Relaxed point defects in CaCo2Si2 (I4/mmm)

Each is one defect in a periodic cell, named by the atoms that it adds and removes. Nearby atoms may have rearranged, and its site needn't be the most stable one. Unless it was free, the lattice is the bulk crystal's, which may come from another functional.

One Ca vacancy (Ca11Co24Si24), relaxed in r2SCAN:
59
Lattice="0 0 9.8918 -7.7294 7.7294 0 -1.9324 -9.6618 -4.9459" pbc="T T T"
Co -1.933 -7.737 -2.458
Co -3.863 -5.807 -2.486
Co -5.807 -3.863 -2.486
Co -1.931 -3.853 -2.462
Co -7.737 -1.933 -2.458
Co -3.853 -1.931 -2.462
Si -1.932 -5.797 -1.334
Si -5.797 -1.932 -1.334
Si -1.898 -1.898 -1.304
Si -5.8 1.929 -1.33
Ca -3.855 -3.855 0
Ca -7.725 0.004 0
Ca -3.858 -0.001 0
Ca -7.731 3.871 0
Ca -3.865 3.865 0
Si -1.932 -5.797 1.334
Si -5.797 -1.932 1.334
Si -1.898 -1.898 1.304
Si -5.8 1.929 1.33
Si -1.9 1.9 1.304
Si -5.83 5.83 1.304
Co -1.933 -7.737 2.458
Co -3.863 -5.807 2.486
Co -5.807 -3.863 2.486
Co -1.931 -3.853 2.462
Co -7.737 -1.933 2.458
Co -3.853 -1.931 2.462
Co -5.809 -0.001 2.484
Co -1.925 0.001 2.488
Co -7.731 1.92 2.484
Co -3.855 1.931 2.46
Co -5.798 3.874 2.46
Co -7.728 5.804 2.488
Si -3.862 -3.862 3.616
Si -7.764 -0.035 3.642
Si -3.865 0 3.612
Si 0 0 3.63
Si -7.73 3.865 3.612
Si -3.865 3.865 3.606
Ca -1.931 -5.804 4.946
Ca -5.804 -1.931 4.946
Ca -1.936 -1.936 4.946
Ca -5.807 1.923 4.946
Ca -1.939 1.939 4.946
Ca -5.79 5.79 4.946
Si -7.764 -0.035 6.25
Si -3.862 -3.862 6.276
Si -3.865 0 6.28
Si 0 0 6.262
Si -7.73 3.865 6.28
Si -3.865 3.865 6.286
Co -5.809 -0.001 7.408
Co -1.925 0.001 7.404
Co -7.731 1.92 7.408
Co -3.855 1.931 7.432
Co -5.798 3.874 7.432
Co -7.728 5.804 7.404
Si -1.9 1.9 8.588
Si -5.83 5.83 8.588

One Co vacancy (Ca12Co23Si24), relaxed in r2SCAN:
59
Lattice="0 0 9.8918 -7.7294 7.7294 0 -1.9324 -9.6618 -4.9459" pbc="T T T"
Ca -1.933 -9.652 -4.922
Ca -5.769 -5.818 -4.925
Si -3.775 -7.733 -3.403
Co -3.92 -5.742 -2.473
Co -5.797 -3.865 -2.473
Co -7.674 -1.988 -2.473
Co -5.791 0.003 -2.442
Si -1.936 -9.572 -1.542
Si -1.929 -5.887 -1.542
Si -5.769 -1.943 -1.301
Si -1.927 -1.936 -1.326
Si -5.768 1.951 -1.303
Ca -3.855 -7.73 -0.024
Ca -3.844 -3.893 -0.021
Ca -7.75 -3.837 -0.021
Ca -7.739 0 -0.024
Ca -3.838 0.019 0.026
Ca -7.748 3.838 -0.026
Si -1.932 -9.646 1.333
Si -5.799 -5.793 1.32
Si -1.933 -5.812 1.333
Si -1.951 -1.962 1.303
Si -5.795 -1.936 1.32
Si -5.793 1.927 1.326
Si -5.786 5.769 1.301
Co -7.732 5.791 2.442
Co -1.932 -7.729 2.473
Co -3.862 -5.799 2.473
Co -5.797 -3.865 2.473
Co -1.935 -3.878 2.467
Co -7.732 -1.93 2.473
Co -3.881 -1.948 2.473
Co -1.996 -0.063 2.473
Co -5.81 -0.003 2.479
Co -7.733 1.929 2.473
Co -3.871 1.93 2.504
Co -5.806 3.856 2.473
Si -3.849 -7.729 3.613
Si -7.726 -3.867 3.626
Si -3.869 -3.863 3.626
Si -7.745 0 3.613
Si -3.894 -0.019 3.643
Si -7.735 3.868 3.62
Si -3.892 3.876 3.645
Ca -1.914 -1.905 4.92
Ca -1.932 -5.807 4.97
Ca -5.825 -1.911 4.967
Ca -5.824 1.914 4.971
Si -3.876 -3.837 6.247
Si -7.711 3.894 6.249
Si -3.868 0.006 6.272
Si -7.819 0.004 6.488
Co -1.93 -3.859 7.388
Co -3.856 -1.924 7.419
Co -1.929 0.003 7.419
Co -3.851 1.935 7.425
Co -7.666 1.996 7.419
Co -5.781 3.881 7.419
Co -7.727 5.81 7.412

One Si vacancy (Ca12Co24Si23), relaxed in r2SCAN:
59
Lattice="0 0 9.8918 -7.7294 7.7294 0 -1.9324 -9.6618 -4.9459" pbc="T T T"
Co -1.93 -7.768 -2.495
Co -3.876 -5.79 -2.458
Co -5.79 -3.876 -2.458
Co -1.928 -3.862 -2.465
Co -7.768 -1.93 -2.495
Co -3.862 -1.928 -2.465
Co -5.787 0.017 -2.461
Co -7.713 1.943 -2.461
Si -1.929 -5.823 -1.352
Si -5.823 -1.929 -1.352
Si -1.944 -1.944 -1.291
Si -5.79 1.939 -1.302
Ca -3.865 -3.865 0.009
Ca -7.773 -0.044 -0.018
Ca -3.865 -0.005 0.032
Ca 0 0 0.024
Ca -7.735 3.864 0.032
Ca -3.865 3.865 0.02
Si -1.939 -5.799 1.331
Si -5.799 -1.939 1.331
Si -5.802 1.927 1.33
Si -1.936 -1.936 1.36
Si -1.934 1.934 1.364
Si -5.796 5.796 1.364
Co -1.933 -7.707 2.526
Co -3.869 -5.802 2.483
Co -5.802 -3.869 2.483
Co -1.949 -3.875 2.484
Co -7.707 -1.933 2.526
Co -3.875 -1.949 2.484
Co -5.8 -0.005 2.481
Co -1.894 -0.002 2.451
Co -7.734 1.93 2.481
Co -3.871 1.944 2.488
Co -5.786 3.858 2.488
Co -7.731 5.836 2.451
Si -3.871 -3.871 3.643
Si -3.839 -0.003 3.594
Si -7.733 3.891 3.594
Si -7.718 0.011 3.655
Si -3.865 3.865 3.655
Ca -1.889 -1.889 4.927
Ca -1.886 1.886 4.922
Ca -5.843 5.843 4.922
Ca -1.927 -5.796 4.978
Ca -5.796 -1.927 4.978
Ca -5.797 1.933 4.955
Si -3.86 -3.86 6.276
Si -7.726 0.004 6.306
Si -3.863 0.006 6.277
Si -7.723 3.867 6.277
Si -3.865 3.865 6.267
Si 0 0 6.443
Co -3.859 1.936 7.429
Co -5.793 3.87 7.429
Co -1.955 0 7.472
Co -7.729 5.775 7.472
Si -1.944 1.944 8.6
Si -5.785 5.785 8.6
